Relaxed structures: amorphous SiO2/HfO2 with an oxide layer of 50% Sr and 50% Th

Each slab has the added oxide between SiO2 below and HfO2 above. Learned potentials melted, quenched and relaxed it. DFT then relaxed only its middle, for up to 12 steps.

A slab (Hf24O108Si24Sr4Th4), relaxed in r2SCAN:
164
Lattice="10.5 0 0 0 10.5 0 0 0 30" pbc="T T F"
O 4.816 9.271 5.463
O 5.303 1.534 5.59
O 2.946 6.941 5.686
O 7.318 10.379 5.675
O 1.127 8.597 5.777
O 5.71 4.229 5.891
Si 5.718 0.02 6.037
O 1.994 0.681 6.107
O 5.503 6.865 6.171
Si 4.252 7.87 6.179
O 0.053 6.23 6.254
O 3.381 3.003 6.438
O 7.854 5.862 6.389
Si 1.434 7.113 6.372
O 9.991 10.393 6.38
O 0.699 2.908 6.547
Si 5.011 2.874 6.472
Si 1.025 9.971 6.606
Si 8.499 0.38 6.686
O 8.59 2.023 6.664
Si 6.28 5.552 6.678
Si 2.096 2.129 6.863
Si 9.253 5.872 7.221
Si 9.8 2.844 7.394
O 3.852 8.416 7.646
O 5.594 0.103 7.66
O 9.397 4.352 7.76
O 5.571 2.79 8.016
O 1.685 7.072 7.992
O 1.512 9.627 8.136
O 8.112 10.235 8.13
O 6.005 5.307 8.279
O 2.183 1.842 8.467
O 9.069 6.907 8.485
Si 2.499 8.381 8.528
O 10.091 1.973 8.73
Si 6.66 10.375 8.842
Si 5.738 3.947 9.155
Si 1 1.922 9.612
O 6.357 8.995 9.692
O 6.529 1.07 9.933
O 4.288 4.11 9.893
Si 8.789 6.829 10.064
O 2.784 8.327 10.059
O 6.903 3.89 10.299
O 1.756 3.2 10.454
O 7.228 6.501 10.49
O 3.978 1.6 10.559
O 9.274 5.363 10.747
O 0.67 0.903 10.801
Si 3.373 3.094 10.75
O 9.362 8.125 10.799
Si 5.415 1.051 11.105
Si 7.656 5.054 11.197
Si 5.9 8.693 11.251
O 4.73 7.614 11.607
Si 3.037 7.84 11.582
O 5.206 10.096 11.698
O 2.47 6.402 11.979
O 8.946 10.468 11.951
Si 10.191 1.043 12.155
O 7.178 8.52 12.237
Si 8.787 8.863 12.164
O 5.868 2.049 12.311
O 3.587 3.416 12.346
O 9.675 2.551 12.376
Sr 0.737 4.705 12.431
O 2.559 9.055 12.493
O 7.508 4.984 12.781
Si 4.612 2.485 13.316
O 0.479 0.522 13.456
Sr 4.286 5.713 13.515
O 9.398 8.177 13.47
O 3.928 1.189 13.908
Sr 7.812 2.815 13.975
O 5.256 3.468 14.389
Th 2.261 10.134 14.38
O 2.264 4.686 14.691
O 10.179 5.265 14.662
Th 8.205 6.745 14.831
O 5.965 6.9 14.925
O 3.27 8.21 15.06
O 1.902 1.635 15.555
Si 0.991 5.043 15.619
O 8.755 1.418 15.874
Sr 3.632 3.082 16.187
Hf 0.158 1.786 16.375
O 8.171 8.364 16.409
Th 4.603 7.571 16.515
O 8.083 5.32 16.614
O 1.305 6.211 16.708
O 0.714 3.836 16.789
O 0.559 10.272 16.771
O 4.581 5.182 17.045
O 5.497 9.619 17.108
Th 8.038 10.202 17.413
O 6.069 1.497 18.323
O 2.96 9.079 18.337
O 10.373 1.593 18.385
O 2.972 1.168 18.53
Hf 0.978 5.401 18.536
Hf 8.15 5.653 18.472
O 6.306 6.845 18.521
O 9.927 6.769 18.52
Hf 1.167 10.327 18.659
O 2.954 6.226 18.819
Hf 4.729 10.411 18.766
Hf 4.882 5.299 18.941
O 9.68 9.539 19.019
O 9.577 4.339 19.183
O 6.787 4.325 19.271
O 6.886 9.644 19.381
O 1.51 3.701 19.642
O 4.428 3.579 19.781
Hf 6.343 2.486 19.982
Hf 2.889 2.366 20.148
Hf 10.064 2.625 20.05
Hf 2.908 7.82 20.068
Hf 10.034 7.921 20.144
Hf 6.346 7.982 20.212
O 1.285 9.021 20.271
O 4.574 9.024 20.268
O 8.224 1.79 20.471
O 1.089 6.513 20.543
O 8.171 6.926 20.533
O 4.719 1.215 20.612
O 1.148 1.255 20.606
O 4.734 6.546 20.648
O 2.933 2.527 22.248
O 6.429 2.524 22.25
O 9.934 2.523 22.254
O 2.935 7.777 22.256
O 6.431 7.774 22.259
O 9.93 7.773 22.259
O 6.429 5.249 22.45
O 9.934 5.246 22.449
O 6.432 10.496 22.449
O 9.93 10.498 22.445
O 2.929 0.002 22.453
O 2.928 5.25 22.451
Hf 1.18 1.113 22.735
Hf 4.682 1.111 22.736
Hf 8.18 1.112 22.735
Hf 1.181 6.362 22.743
Hf 4.68 6.364 22.744
Hf 8.183 6.363 22.741
Hf 2.93 3.774 23.835
Hf 6.429 3.776 23.834
Hf 9.931 3.777 23.836
Hf 2.93 9.027 23.84
Hf 6.432 9.025 23.84
Hf 9.931 9.029 23.838
O 1.188 2.481 24.208
O 4.682 2.481 24.208
O 8.174 2.484 24.206
O 1.187 7.734 24.212
O 4.681 7.731 24.218
O 8.183 7.733 24.214
O 1.179 4.921 24.268
O 4.677 4.921 24.264
O 8.182 4.923 24.261
O 1.176 10.174 24.262
O 4.682 10.171 24.262
O 8.182 10.175 24.262

A slab (Hf24O108Si24Sr4Th4), relaxed in r2SCAN:
164
Lattice="10.5 0 0 0 10.5 0 0 0 29" pbc="T T F"
O 3.835 1.949 5.049
O 5.42 7.312 5.048
O 4.566 9.791 5.131
O 7.179 9.641 5.209
O 4.214 4.76 5.296
O 2.009 0.063 5.482
O 0.617 8.298 5.54
O 9.753 10.49 5.541
O 2.869 7.014 5.587
Si 5.799 8.831 5.614
Si 3.579 0.453 5.692
O 0.619 5.64 5.675
Si 4.319 6.324 5.791
O 7.817 1.751 5.898
Si 3.627 3.347 5.895
Si 8.202 0.136 6.021
Si 0.658 9.84 6.037
O 2.006 3.444 6.073
Si 1.352 7.005 6.135
O 9.778 3.491 6.183
Si 0.667 4.243 6.505
Si 8.435 2.931 6.883
O 5.976 8.555 7.207
O 3.978 0.544 7.27
O 4.425 3.103 7.291
O 7.401 4.099 7.406
O 4.625 6.351 7.394
O 0.725 9.852 7.646
O 8.092 10.269 7.616
O 1.272 7.04 7.769
O 9.259 6.12 7.946
Si 4.677 1.736 8.129
O 0.771 4.534 8.104
O 8.822 2.155 8.25
Si 5.634 7.336 8.22
O 6.238 1.427 8.453
Si 7.968 5.226 8.524
Si 0.26 6.039 8.523
Si 7.788 0.97 8.664
O 6.863 6.361 8.67
Si 0.822 10.097 9.288
O 2.325 0.132 9.632
O 4.178 1.847 9.635
O 4.752 7.577 9.57
O 10.352 0.672 9.944
O 8.402 4.564 9.877
O 3.256 5.053 10.03
O 0.501 6.175 10.094
O 0.75 8.714 10.198
O 7.744 0.8 10.289
Sr 10.154 3.246 10.437
Si 2.92 1.353 10.464
O 2.033 2.709 10.506
Si 4.051 6.413 10.487
O 6.142 2.937 10.992
Si 1.205 7.363 10.98
Si 2.661 4.072 11.248
O 2.827 7.239 11.22
O 5.333 5.752 11.318
Si 6.785 1.508 11.444
O 5.673 0.379 11.89
Si 5.55 4.168 11.911
O 3.187 1.043 12.015
O 1.457 4.559 12.126
O 3.98 3.771 12.181
Sr 9.787 0.398 12.423
O 0.556 7.209 12.45
O 7.802 1.752 12.672
Si 4.419 0.492 12.955
O 6.541 4.341 13.133
Sr 6.672 6.919 13.268
O 8.983 8.816 13.275
O 3.788 9.551 13.41
Si 10.419 8.147 13.641
O 1.005 9.432 13.666
O 4.892 1.322 14.248
Sr 2.282 5.616 14.309
Si 2.5 9.394 14.427
O 4.761 6.374 14.457
O 9.832 1.492 14.665
Th 7.182 2.676 14.814
O 10.384 7.392 15.033
O 0.213 4.86 15.238
O 2.588 8.005 15.198
O 7.351 5.831 15.266
O 2.435 0.121 15.452
O 5.345 3.605 15.741
Hf 0.079 2.946 15.94
O 8.665 3.71 16.03
Hf 5.418 5.555 16.029
O 2.245 3.237 16.087
Hf 9.177 5.906 16.055
Th 9.54 10.12 16.194
O 7.548 0.914 16.32
Th 3.782 1.62 16.488
O 8.364 8.113 16.505
O 3.531 5.694 16.942
O 10.365 1.377 17.369
Th 2.466 8.058 17.506
O 0.541 9.149 17.686
O 0.31 3.758 17.798
O 6.094 6.466 17.814
O 5.595 2.19 17.924
Hf 2.251 4.408 17.929
O 1.221 6.216 18.016
O 8.927 5.99 18.062
O 6.266 9.5 18.126
O 3.618 10.077 18.086
Hf 7.192 0.951 18.342
Hf 7.62 7.881 18.326
O 3.045 2.484 18.485
O 8.674 9.981 18.49
O 8.431 2.206 19.229
Hf 10.334 2.461 19.309
O 3.787 7.691 19.298
O 3.616 4.666 19.466
Hf 5.049 6.08 19.545
Hf 10.342 6.179 19.512
Hf 4.871 9.45 19.517
Hf 4.729 2.836 19.62
Hf 10.309 9.461 19.575
O 9.02 7.811 19.776
O 0.702 0.763 20.029
O 5.821 0.844 20.038
O 6.063 4.319 20.027
O 1.02 7.857 20.032
O 0.719 4.332 20.067
O 6.213 7.808 20.077
O 4.908 2.587 21.697
O 10.162 2.571 21.698
O 4.911 6.077 21.697
O 10.166 6.074 21.7
O 4.91 9.574 21.69
O 10.159 9.58 21.693
O 2.187 2.581 21.896
O 7.436 2.58 21.892
O 2.189 6.078 21.893
O 7.441 6.075 21.886
O 2.186 9.579 21.885
O 7.433 9.576 21.896
Hf 1.071 0.828 22.179
Hf 6.324 0.829 22.178
Hf 1.073 4.329 22.184
Hf 6.32 4.329 22.182
Hf 1.074 7.829 22.177
Hf 6.323 7.824 22.178
Hf 3.657 2.58 23.283
Hf 8.908 2.576 23.28
Hf 3.659 6.079 23.282
Hf 8.907 6.074 23.28
Hf 3.657 9.578 23.273
Hf 8.91 9.575 23.278
O 4.95 0.83 23.645
O 4.951 7.829 23.649
O 10.201 7.831 23.646
O 2.51 0.827 23.704
O 7.761 0.829 23.706
O 10.2 0.824 23.652
O 2.51 4.332 23.714
O 4.951 4.332 23.657
O 7.759 4.329 23.708
O 10.2 4.324 23.654
O 2.51 7.832 23.703
O 7.761 7.821 23.706

A slab (Hf24O108Si24Sr4Th4), relaxed in r2SCAN:
164
Lattice="10.5 0 0 0 10.5 0 0 0 29" pbc="T T F"
O 3.696 0.195 5.172
O 1.957 2.213 5.21
O 0.95 10.071 5.259
O 6.264 9.827 5.372
O 7.103 7.134 5.545
Si 2.177 0.62 5.632
O 6.562 4.452 5.64
O 9.173 5.46 5.636
O 8.821 9.131 5.555
O 1.336 4.87 5.726
O 0.394 7.495 5.887
Si 5.102 0.3 6.028
O 3.919 3.954 5.984
Si 7.304 8.705 6
Si 10.387 9.056 6.043
O 5.554 1.892 6.148
Si 2.313 3.588 6.076
Si 7.601 5.665 6.082
Si 0.138 5.901 6.237
Si 5.445 3.518 6.442
O 2.238 0.575 7.24
O 4.855 10.169 7.513
O 2.057 3.175 7.623
O 6.982 8.707 7.614
O 10.259 9.547 7.585
O 7.612 5.646 7.705
O 0.058 5.784 7.851
O 5.776 3.847 8.032
Si 1.889 1.726 8.308
O 4.657 7.613 8.418
Si 5.565 8.991 8.378
O 0.335 1.472 8.704
Si 6.919 4.729 8.836
O 2.907 5.802 8.922
Si 10.296 10.442 8.914
Si 1.262 5.582 9.149
O 8.053 3.722 9.358
Si 4.338 6.427 9.536
O 8.906 0.879 9.691
O 2.709 1.887 9.679
O 5.801 5.616 9.716
O 9.346 9.044 9.745
O 5.739 9.634 9.879
O 1.066 9.721 9.884
O 0.757 6.896 9.992
Si 8.157 2.276 10.082
O 1.236 4.18 10.057
O 6.65 1.717 10.232
Si 0.155 8.339 10.363
Si 1.912 2.841 10.819
Si 6.031 0.379 10.891
O 3.975 6.989 11.034
O 4.672 0.941 11.548
O 0.913 1.736 11.451
O 8.826 2.72 11.484
Sr 2.606 10.232 11.805
O 3.137 3.085 11.879
O 0.009 8.461 11.953
Th 9.718 0.355 12.136
O 6.988 10.343 12.116
O 2.258 5.686 12.613
Si 3.353 6.884 12.57
Si 4.234 2.146 12.674
O 0.294 3.978 12.804
Si 9.3 3.381 12.932
O 2.65 8.248 13.04
O 5.497 2.941 13.204
O 8.242 4.329 13.644
O 0.74 10.401 13.622
O 3.55 1.12 13.746
O 9.194 1.959 13.748
Si 1.289 4.928 13.713
O 4.52 6.592 13.685
Si 7.131 9.807 13.719
O 6.476 8.357 13.802
O 8.708 9.645 13.809
Th 0.399 8.279 14.304
O 0.282 6.056 14.357
Si 5.72 7.193 14.645
O 6.487 0.425 14.66
Th 6.965 2.794 14.911
O 2.107 4.213 14.863
O 6.416 5.839 15.137
Sr 10.212 0.868 15.728
Th 3.599 0.316 15.804
Sr 8.753 5.678 15.757
Sr 3.945 5.109 15.875
O 5.143 8.026 15.931
O 9.21 8.052 16
O 1.979 8.906 15.966
O 5.191 2.986 16.247
O 1.939 1.573 16.293
O 8.872 3.022 16.268
O 3.773 9.431 17.763
O 7.156 9.414 17.794
O 0.126 9.496 17.815
O 3.854 1.454 17.931
O 7.111 4.179 17.887
O 3.593 6.841 17.857
O 0.243 6.928 17.913
O 7.222 6.872 17.863
Hf 1.896 8.28 17.888
O 10.493 1.609 18.037
O 7.14 1.66 18.026
Hf 1.903 2.6 18.017
Hf 5.519 8.163 18.008
Hf 8.915 8.252 18.003
O 3.414 4.032 18.237
Hf 5.434 2.922 18.31
Hf 8.857 2.925 18.289
O 0.565 4.091 18.332
Hf 7.167 5.547 19.416
Hf 0.123 0.204 19.472
Hf 3.736 0.158 19.494
Hf 7.164 0.217 19.453
Hf 3.768 5.644 19.466
Hf 0.083 5.676 19.462
O 1.949 9.534 19.548
O 8.893 4.44 19.643
O 5.443 9.553 19.631
O 8.899 9.613 19.64
O 5.434 4.407 19.725
O 1.957 1.638 19.834
O 5.412 6.92 19.799
O 8.925 6.939 19.847
O 1.936 6.556 19.932
O 5.395 1.602 19.96
O 8.88 1.62 19.968
O 0.167 0.453 21.588
O 3.663 0.454 21.587
O 7.168 0.454 21.587
O 0.168 5.703 21.586
O 3.671 5.704 21.587
O 7.173 5.704 21.584
O 0.171 2.982 21.785
O 3.672 2.981 21.787
O 7.174 2.982 21.784
O 0.171 8.231 21.781
O 3.671 8.233 21.781
O 7.169 8.232 21.779
Hf 1.92 1.869 22.073
Hf 5.423 1.871 22.071
Hf 8.921 1.869 22.073
Hf 1.921 7.12 22.068
Hf 5.42 7.12 22.067
Hf 8.92 7.119 22.066
Hf 0.171 4.455 23.173
Hf 3.672 4.455 23.173
Hf 7.174 4.459 23.171
Hf 0.169 9.706 23.171
Hf 3.669 9.707 23.172
Hf 7.169 9.704 23.17
O 1.918 0.501 23.545
O 5.417 0.502 23.543
O 8.919 0.502 23.548
O 1.922 5.751 23.542
O 5.423 5.752 23.541
O 8.921 5.755 23.544
O 1.92 3.309 23.601
O 5.424 3.312 23.598
O 8.922 3.312 23.598
O 1.92 8.56 23.593
O 5.42 8.56 23.594
O 8.918 8.561 23.59

A slab (Hf24O108Si24Sr4Th4), relaxed in r2SCAN:
164
Lattice="10.5 0 0 0 10.5 0 0 0 30" pbc="T T F"
O 8.274 3.358 5.484
O 6.327 1.685 5.566
O 5.627 4.313 5.8
O 10.084 5.055 5.893
O 4.597 10.316 5.926
O 1.891 0.118 6.024
Si 6.782 3.162 6.056
O 0.167 2.249 6.199
Si 9.652 3.538 6.34
O 1.067 7.062 6.346
O 9.786 10.264 6.325
O 9.02 7.674 6.366
O 7.184 9.766 6.428
Si 5.993 0.391 6.493
O 3.303 5.57 6.641
O 3.271 8.268 6.565
Si 3.222 9.884 6.646
Si 0.534 0.724 6.728
Si 10.114 6.482 6.704
Si 8.67 9.215 6.856
Si 4.653 4.762 7.065
Si 2.508 6.942 7.058
O 6.888 3.154 7.684
O 4.352 3.371 7.902
O 9.363 3.619 7.923
O 5.704 0.952 8.017
O 5.41 5.811 8.031
O 3.261 10.345 8.198
O 9.987 6.098 8.296
O 0.81 0.624 8.357
Si 5.638 2.513 8.49
O 8.748 9.251 8.478
O 2.224 7.022 8.65
Si 9.175 4.836 8.962
O 6.569 7.898 8.976
Si 2.168 0.381 9.247
O 7.698 5.417 9.226
Si 6.348 6.304 9.231
Si 7.876 8.692 9.705
O 5.586 2.622 10.048
O 1.822 9.474 10.02
Si 2.003 7.858 10.076
O 2.692 1.436 10.284
O 9.728 4.354 10.377
O 7.476 10.007 10.641
O 8.626 7.634 10.676
O 8.961 1.839 10.842
O 5.803 6.201 10.754
O 0.651 7.354 10.858
O 3.196 7.441 11.035
O 1.105 3.047 11.411
Si 9.946 3.098 11.366
Si 7.892 0.827 11.573
Si 5.408 2.642 11.642
Si 2.323 1.974 11.796
Si 9.819 7.319 11.79
Sr 5.107 8.502 11.949
O 6.414 1.404 12.077
O 3.843 2.609 12.124
O 6.02 3.999 12.144
Si 6.092 5.604 12.313
Sr 2.478 5.915 12.666
O 7.589 6.01 12.747
O 10.207 6.056 12.758
O 8.669 0.37 12.93
O 9.435 3.348 12.854
O 9.573 8.484 12.905
O 1.786 1.097 12.965
O 4.876 6.237 13.138
O 6.905 9.044 13.62
O 3.644 9.251 13.663
Si 8.454 9.396 13.661
Hf 8.911 4.965 13.95
O 7.104 4.215 14.492
Sr 0.121 1.393 14.601
Si 2.751 8.717 14.836
O 2.406 7.108 14.974
O 9.006 9.563 15.19
O 9.905 3.644 15.348
Sr 5.641 10.287 15.263
O 1.396 9.497 15.416
O 7.258 1.662 15.603
Si 6.645 3.211 15.604
O 5.039 2.923 15.765
O 9.206 6.136 15.86
O 3.675 8.964 16.209
O 2.213 1.547 16.453
Th 10.149 8.167 16.501
O 7.397 3.73 16.995
Th 3.641 6.664 17.034
Hf 9.508 4.443 17.061
Hf 3.77 2.486 17.277
Hf 2.256 10.221 17.296
Hf 7.61 1.663 17.634
O 3.498 4.495 17.611
O 6.922 10.245 17.608
O 4.156 0.46 17.734
O 0.877 4.995 17.68
O 0.106 10.102 17.836
O 1.878 7.956 17.889
O 9.468 2.478 17.992
O 5.027 7.836 18.298
O 5.79 2.288 18.435
O 9.223 8.058 18.537
O 2.535 2.604 19.09
O 9.121 4.722 19.186
Th 5.564 9.754 19.25
Hf 1.887 4.651 19.295
O 2.426 10.045 19.424
O 3.261 6.234 19.468
O 8.104 1.06 19.619
Hf 9.487 9.984 19.644
Hf 2.068 7.958 19.922
Hf 9.372 2.804 20.007
O 6.706 6.293 19.952
O 0.831 6.356 20.101
O 0.192 1.1 20.267
Hf 5.62 2.704 20.325
Th 8.991 6.659 20.251
Hf 2.227 1.218 20.473
O 4.348 1.208 20.617
Hf 4.993 6.327 20.633
O 7.775 8.956 20.623
O 0.638 3.645 20.712
O 4.345 4.176 20.672
O 0.358 8.851 20.725
O 7.493 3.373 20.791
O 4.075 8.295 20.773
O 2.284 5.165 22.358
O 5.785 5.17 22.359
O 9.276 5.17 22.36
O 2.284 10.414 22.353
O 5.785 10.418 22.355
O 9.275 10.418 22.354
O 2.287 2.639 22.549
O 5.789 2.641 22.554
O 9.287 2.642 22.552
O 2.286 7.888 22.551
O 5.787 7.891 22.555
O 9.285 7.891 22.552
Hf 0.537 3.754 22.84
Hf 4.037 3.754 22.84
Hf 7.536 3.759 22.843
Hf 0.537 9.003 22.836
Hf 4.038 9.003 22.837
Hf 7.536 9.008 22.84
Hf 2.287 1.167 23.936
Hf 5.788 1.168 23.94
Hf 9.286 1.169 23.939
Hf 2.287 6.418 23.941
Hf 5.787 6.419 23.944
Hf 9.285 6.42 23.944
O 0.535 5.124 24.311
O 4.037 5.123 24.314
O 7.534 5.125 24.322
O 0.534 10.373 24.306
O 4.036 10.373 24.308
O 7.535 10.375 24.316
O 0.538 2.314 24.365
O 4.036 2.314 24.366
O 7.538 2.316 24.367
O 0.537 7.566 24.366
O 4.036 7.566 24.368
O 7.538 7.567 24.369

A slab (Hf24O108Si24Sr4Th4), relaxed in r2SCAN:
164
Lattice="10.5 0 0 0 10.5 0 0 0 30" pbc="T T F"
O 10.432 10.447 5.287
O 2.629 0.649 5.388
O 0.204 5.222 5.385
O 7.85 9.579 5.41
O 2.8 4.302 5.505
O 0.784 2.546 5.566
O 5.471 4.987 5.617
O 8.093 5.905 5.576
O 9.876 7.841 5.739
O 6.049 7.687 5.77
O 5.212 10.276 5.784
Si 1.084 0.961 5.869
Si 1.238 4.073 5.966
Si 9.383 9.387 5.98
O 4.524 2.376 6.101
Si 6.55 6.152 6.083
Si 9.622 6.257 6.086
Si 4.257 4.004 6.2
Si 6.425 9.243 6.168
Si 4.026 0.804 6.257
O 1.032 0.646 7.457
O 1.184 4.244 7.578
O 9.28 9.691 7.585
O 6.723 6.075 7.678
O 9.85 6.064 7.704
O 3.598 0.367 7.79
O 4.113 4.438 7.758
O 6.734 9.429 7.77
Si 8.024 10.09 8.534
Si 2.177 0.593 8.579
O 7.815 1.216 8.624
Si 0.467 5.274 8.598
O 5.628 2.714 8.904
Si 4.643 3.977 9.215
Si 6.483 6.36 9.283
O 1.961 9.668 9.349
O 1.385 6.316 9.385
O 10.198 4.289 9.601
O 1.996 1.724 9.728
Si 6.913 2.06 9.657
O 5.564 5.15 9.816
O 5.663 7.675 9.796
O 8.119 9.521 10.026
O 7.827 6.152 10.184
O 7.962 3.081 10.345
O 3.687 3.759 10.464
O 6.435 0.981 10.797
Si 9.43 3.584 10.794
O 3.539 6.853 10.761
Si 1.937 6.596 10.883
Si 2.126 9.422 10.921
Si 4.807 8.031 11.211
Si 7.196 10.095 11.233
Si 1.47 1.777 11.288
O 3.695 9.317 11.331
O 10.443 2.425 11.377
O 1.319 8.074 11.389
O 1.398 0.149 11.729
Si 7.889 5.773 11.799
O 6.112 9.059 11.772
O 9.174 4.689 11.978
O 1.714 5.466 11.957
Th 4.254 4.966 12.339
O 2.343 2.467 12.42
O 6.591 5.007 12.381
O 8.279 10.364 12.419
O 8.222 7.152 12.57
O 4.963 7.205 12.664
Sr 10.272 8.751 13.472
Sr 4.029 1.063 13.646
Sr 0.697 3.899 13.671
Si 7.728 0.601 13.832
O 6.193 0.171 13.967
O 8.237 2.072 13.99
Th 6.742 8.019 14.117
O 2.867 5.035 14.248
O 4.839 3.433 14.441
O 8.456 9.994 14.856
O 6.268 6.102 15.092
O 9.02 7.313 15.073
Si 3.51 3.946 15.25
O 0.725 10.336 15.228
O 2.53 2.643 15.288
Sr 7.171 3.741 15.269
O 3.564 0.118 15.88
O 10.437 2.077 16.049
O 5.418 8.518 16.055
Hf 9.565 0.262 16.331
O 9.452 4.914 16.333
Hf 1.891 1.11 16.436
Si 9.338 6.584 16.469
O 3.628 4.629 16.743
O 8.229 1.899 17.119
Th 5.425 6.378 17.072
O 0.21 7.266 17.11
Hf 4.496 9.744 17.373
O 8.023 6.893 17.468
Hf 9.877 3.288 17.657
O 6.303 4.454 17.71
O 0.709 10.257 17.792
O 1.384 2.614 17.882
O 8.494 9.735 17.866
O 3.157 8.325 18.138
O 5.82 0.56 18.206
O 3.124 0.844 18.467
O 0.363 4.85 18.717
O 5.813 8.14 18.704
Hf 1.058 8.219 18.673
Hf 7.839 0.997 18.88
Th 2.673 4.439 18.928
Hf 7.853 8.199 19.054
O 9.764 1.646 19.194
O 8.464 4.068 19.183
O 4.641 5.871 19.325
Hf 1.167 1.033 19.467
O 9.771 7.504 19.572
O 4.412 3.216 19.676
Hf 6.299 4.281 19.66
Hf 4.819 1.217 19.84
O 2.102 6.721 19.94
O 6.716 2.262 19.967
Hf 9.533 5.468 20.034
Hf 4.131 7.84 20.007
O 1.429 9.653 20.211
O 1.785 2.794 20.288
O 7.537 6.255 20.325
O 4.365 9.812 20.258
O 7.488 9.891 20.261
O 5.533 7.894 21.637
O 0.211 4.886 21.655
O 5.634 4.745 21.774
O 0.428 1.022 21.88
O 2.866 8.086 21.918
O 5.678 1.121 21.975
O 2.944 4.624 21.977
O 0.448 7.974 21.997
O 2.883 0.968 22.063
Hf 2.043 2.832 22.205
Hf 1.837 6.287 22.223
Hf 6.87 9.781 22.211
O 8.139 4.325 22.267
Hf 1.755 9.783 22.287
Hf 7.079 6.151 22.394
O 8.114 8.177 22.438
O 8.189 0.693 22.863
Hf 4.353 8.059 23.332
Hf 6.991 2.63 23.353
Hf 9.717 4.51 23.451
Hf 4.473 4.76 23.486
Hf 9.776 7.852 23.489
Hf 4.405 0.873 23.585
Hf 9.95 1.173 23.584
O 0.714 2.836 23.73
O 3.63 2.837 23.655
O 0.523 6.263 23.793
O 3.21 6.377 23.821
O 5.702 6.589 23.768
O 5.649 9.596 23.78
O 8.583 6.203 23.912
O 0.122 9.747 23.937
O 3.099 9.72 23.894
O 8.801 2.783 24.293
O 6.162 4.116 24.272
O 5.931 1.563 24.592

A slab (Hf24O108Si24Sr4Th4), relaxed in r2SCAN:
164
Lattice="10.5 0 0 0 10.5 0 0 0 29" pbc="T T F"
O 8.019 7.15 5.029
O 6.321 9.27 5.134
O 5.318 6.712 5.28
O 4.869 4.063 5.421
O 8.17 0.663 5.484
Si 6.573 7.713 5.607
O 5.598 1.404 5.656
O 0.346 6.641 5.676
O 3.066 2.214 5.834
Si 6.651 0.181 5.921
O 2.818 5.676 5.927
Si 4.449 5.534 6.021
O 0.367 1.914 6.072
Si 9.285 6.987 6.067
Si 4.62 2.615 6.154
Si 9.27 1.555 6.349
O 8.524 3.012 6.253
O 1.88 10.378 6.399
Si 1.857 1.486 6.631
Si 1.638 6.504 6.678
O 9.398 8.479 6.72
O 8.886 5.684 6.95
O 2.342 7.92 6.998
O 6.735 7.722 7.226
Si 8.494 4.187 7.366
O 6.513 10.289 7.519
O 4.791 5.529 7.616
Si 1.972 9.331 7.632
O 9.37 0.597 7.672
O 4.869 2.918 7.755
Si 9.541 9.507 7.976
O 7.057 4.287 8.066
O 1.124 5.967 8.144
O 2.27 1.735 8.219
Si 6.81 8.898 8.336
O 9.59 3.572 8.394
Si 5.484 4.293 8.411
O 0.569 9.319 8.469
O 3.149 9.835 8.624
O 8.342 9.014 8.95
O 2.264 3.969 9.569
Si 1.349 5.347 9.637
O 5.896 8.691 9.597
Si 1.996 2.363 9.668
Si 9.816 3.393 9.968
O 5.393 4.632 9.969
O 0.452 2.249 10.191
Si 3.08 10.199 10.276
O 10.413 4.876 10.36
O 2.935 1.329 10.525
O 1.867 6.493 10.563
O 8.458 3.096 10.75
O 1.837 9.449 11.048
Si 5.986 9.249 11.116
O 4.431 9.873 11.194
O 4.479 6.969 11.294
Si 5.068 5.447 11.361
O 6.956 0.07 11.469
O 9.572 9.764 11.634
O 3.753 4.584 11.918
Sr 8.845 6.499 12.022
O 6.704 8.193 12.065
Si 0.589 9.461 12.204
Si 8.222 2.884 12.374
O 6.316 5.497 12.386
Si 8.319 10.454 12.433
Th 2.636 7.075 12.604
O 8.88 1.446 12.748
O 0.469 7.9 12.664
O 6.689 2.87 12.856
Sr 4.839 1.347 13.126
O 8.832 4.168 13.137
O 2.495 2.517 13.208
Si 3.173 3.954 13.303
O 1.122 10.408 13.367
O 2.211 5.131 13.899
O 7.984 9.772 13.867
Hf 6.953 4.558 14.194
O 4.495 3.828 14.272
O 8.042 6.396 14.251
Th 6.175 7.827 14.318
O 3.951 7.16 14.415
O 5.11 9.83 14.391
Th 1.593 1.381 15.058
O 5.88 5.813 15.399
O 3.728 0.969 15.47
O 6.46 1.236 15.46
O 10.058 0.441 15.763
Hf 8.126 10.429 15.825
Si 5.191 0.214 15.888
O 7.612 3.743 15.908
Th 3.785 5.325 15.94
O 0.903 3.256 16.173
Sr 9.456 6.007 16.191
O 9.053 8.691 16.406
O 1.902 8.761 16.468
O 6.265 9.288 16.457
Hf 6.54 2.77 17.232
O 4.75 3.735 17.179
Hf 0.207 9.505 17.154
O 5.162 0.886 17.523
O 8.052 1.25 17.586
O 1.575 6.264 17.57
O 4.538 6.761 17.609
O 1.121 0.987 17.677
O 7.744 6.717 17.794
Hf 0.337 2.94 18.009
Hf 2.8 7.871 18.096
Hf 6.184 7.915 18.283
O 9.743 4.601 18.391
O 7.003 3.998 18.806
O 4.351 9.004 18.788
O 9.72 9.856 18.928
O 1.735 3.783 19.045
O 1.494 9.043 19.012
O 6.773 9.562 19.299
Hf 4.848 0.315 19.426
Sr 4.59 4.705 19.434
Hf 1.03 5.635 19.432
Hf 8.099 5.567 19.382
Hf 8.176 0.483 19.455
Hf 1.141 0.349 19.61
O 3.001 1.16 19.931
O 10.022 1.728 19.887
O 2.74 6.669 19.9
O 6.381 1.558 19.974
O 9.858 6.619 20.002
O 6.397 6.715 19.954
O 1.153 0.283 21.63
O 4.663 0.284 21.631
O 8.157 0.285 21.63
O 1.158 5.532 21.635
O 4.653 5.533 21.638
O 8.163 5.536 21.637
O 1.162 2.811 21.818
O 4.656 2.812 21.823
O 8.159 2.811 21.824
O 1.159 8.057 21.828
O 4.658 8.059 21.826
O 8.156 8.06 21.826
Hf 2.908 1.694 22.109
Hf 6.407 1.694 22.112
Hf 9.909 1.692 22.11
Hf 2.908 6.94 22.12
Hf 6.407 6.944 22.117
Hf 9.907 6.941 22.12
Hf 1.16 4.276 23.216
Hf 4.657 4.276 23.218
Hf 8.161 4.277 23.217
Hf 1.158 9.527 23.215
Hf 4.659 9.528 23.214
Hf 8.158 9.531 23.215
O 2.905 0.317 23.577
O 6.41 0.323 23.586
O 9.907 0.321 23.585
O 2.908 3.124 23.643
O 6.407 3.13 23.64
O 9.911 3.127 23.637
O 2.903 5.567 23.594
O 6.408 5.57 23.588
O 9.912 5.569 23.595
O 2.91 8.377 23.646
O 6.406 8.38 23.643
O 9.906 8.379 23.643
